Relaxed surfaces of TeCa5S4 (R-3m)

Miller indices refer to the conventional cell with roughly a = 4.1 Å, c = 50.2 Å. A slab's termination, or an adsorbate's site, needn't be the most stable one. Unless it was free, the lattice is the bulk crystal's, which may come from another functional.

A (1 0 -1 10) slab (20 Ca, 16 S and 4 Te atoms), relaxed in r2SCAN+rVV10:
40
Lattice="4.0999 0 0 0 20.5691 0 0 0 24.061" pbc="T T F"
Te 2.05 6.21 7.23
Ca 0 8.587 7.509
S 2.05 10.608 7.628
S 2.05 1.948 7.713
Ca 0 3.911 7.691
Ca 0 12.61 7.844
S 2.05 14.589 7.808
S 2.05 18.552 7.783
Ca 0 20.533 7.844
Ca 0 16.569 7.902
Ca 2.05 2.028 10.544
S 0 4.038 10.519
Ca 2.05 6.012 10.473
Te 0 8.301 10.515
Ca 2.05 10.618 10.468
S 0 0.027 10.615
Ca 2.05 18.592 10.618
S 0 12.595 10.651
Ca 2.05 14.588 10.658
S 0 16.59 10.68
Ca 0 0.073 13.443
S 2.05 2.076 13.381
Ca 0 4.078 13.403
S 2.05 6.07 13.41
S 2.05 18.639 13.446
Te 2.05 10.365 13.546
S 2.05 14.627 13.542
Ca 0 16.638 13.517
Ca 0 8.048 13.593
Ca 0 12.654 13.588
Ca 2.05 2.096 16.159
Ca 2.05 6.056 16.217
Ca 2.05 18.702 16.217
S 0 0.114 16.278
S 0 4.076 16.253
S 0 16.718 16.348
S 0 8.058 16.433
Ca 2.05 14.755 16.37
Ca 2.05 10.078 16.552
Te 0 12.456 16.831

A (10-17) slab (40 Ca, 32 S and 8 Te atoms), relaxed in r2SCAN+rVV10:
80
Lattice="8.1997 0 0 -2.0499 18.7523 0 0 0 27.7611" pbc="T T F"
Te -0.001 0.445 6.758
Ca 1.883 2.617 7.646
Ca 6.316 2.618 7.646
S 4.1 4.361 8.029
S 0 4.532 8.152
Ca 2.067 6.387 8.643
Ca 6.132 6.388 8.643
S 0 8.29 8.91
S 4.1 8.284 8.91
Ca 2.047 10.218 9.326
Ca 6.153 10.219 9.327
S -0.001 12.156 9.526
S 4.1 12.153 9.522
Ca 6.15 18.002 9.711
Ca 2.049 14.084 9.875
Ca 6.15 14.089 9.883
S 0.001 16.044 10.055
S 4.099 16.043 10.056
Ca 2.05 17.883 10.423
Te 2.071 1.503 10.46
Te 6.128 1.503 10.46
Ca 4.1 3.848 10.86
Ca 0 3.865 10.923
S 2.055 5.802 11.358
S 6.144 5.802 11.357
Ca -0.001 7.801 11.714
Ca 4.1 7.798 11.74
S 2.048 9.754 12.062
S 6.151 9.755 12.063
Ca 0.005 11.738 12.338
Ca 4.095 11.742 12.328
S 2.05 13.721 12.631
S 6.15 13.702 12.635
Ca -0.036 15.707 12.875
Ca 4.135 15.706 12.876
S 2.05 17.667 13.216
S 6.15 17.673 13.219
Ca 2.021 0.834 13.544
Ca 6.179 0.834 13.544
Te 0 3.149 13.895
Te 4.1 3.126 13.866
Ca 2.079 5.44 14.217
Ca 6.121 5.44 14.218
S 0 7.36 14.545
S 4.1 7.353 14.542
Ca 2.086 9.32 14.887
Ca 6.114 9.32 14.885
S 0 11.306 15.13
S 4.1 11.325 15.126
Ca 2.045 13.289 15.423
Ca 6.155 13.284 15.433
S 0.002 15.273 15.699
S 4.098 15.272 15.698
Ca 2.051 17.226 16.047
Ca 6.149 17.229 16.021
S 2.045 0.473 16.404
S 6.155 0.473 16.404
Ca 4.1 2.409 16.838
Ca 0 2.427 16.901
Te 2.028 4.771 17.301
Te 6.171 4.771 17.301
Ca 0 7.143 17.338
S 2.049 8.983 17.706
S 6.151 8.984 17.705
Ca 0.001 10.942 17.886
Ca 4.099 10.938 17.878
Ca 4.1 7.025 18.05
S 2.051 12.871 18.236
S 6.149 12.874 18.239
Ca 0.003 14.808 18.435
Ca 4.097 14.808 18.434
S 2.05 16.737 18.851
S 6.15 16.743 18.851
Ca -0.017 18.639 19.118
Ca 4.118 18.639 19.118
S 4.1 1.743 19.609
S 0 1.914 19.732
Ca 2.217 3.657 20.115
Ca 5.983 3.657 20.115
Te 4.1 5.83 21.003
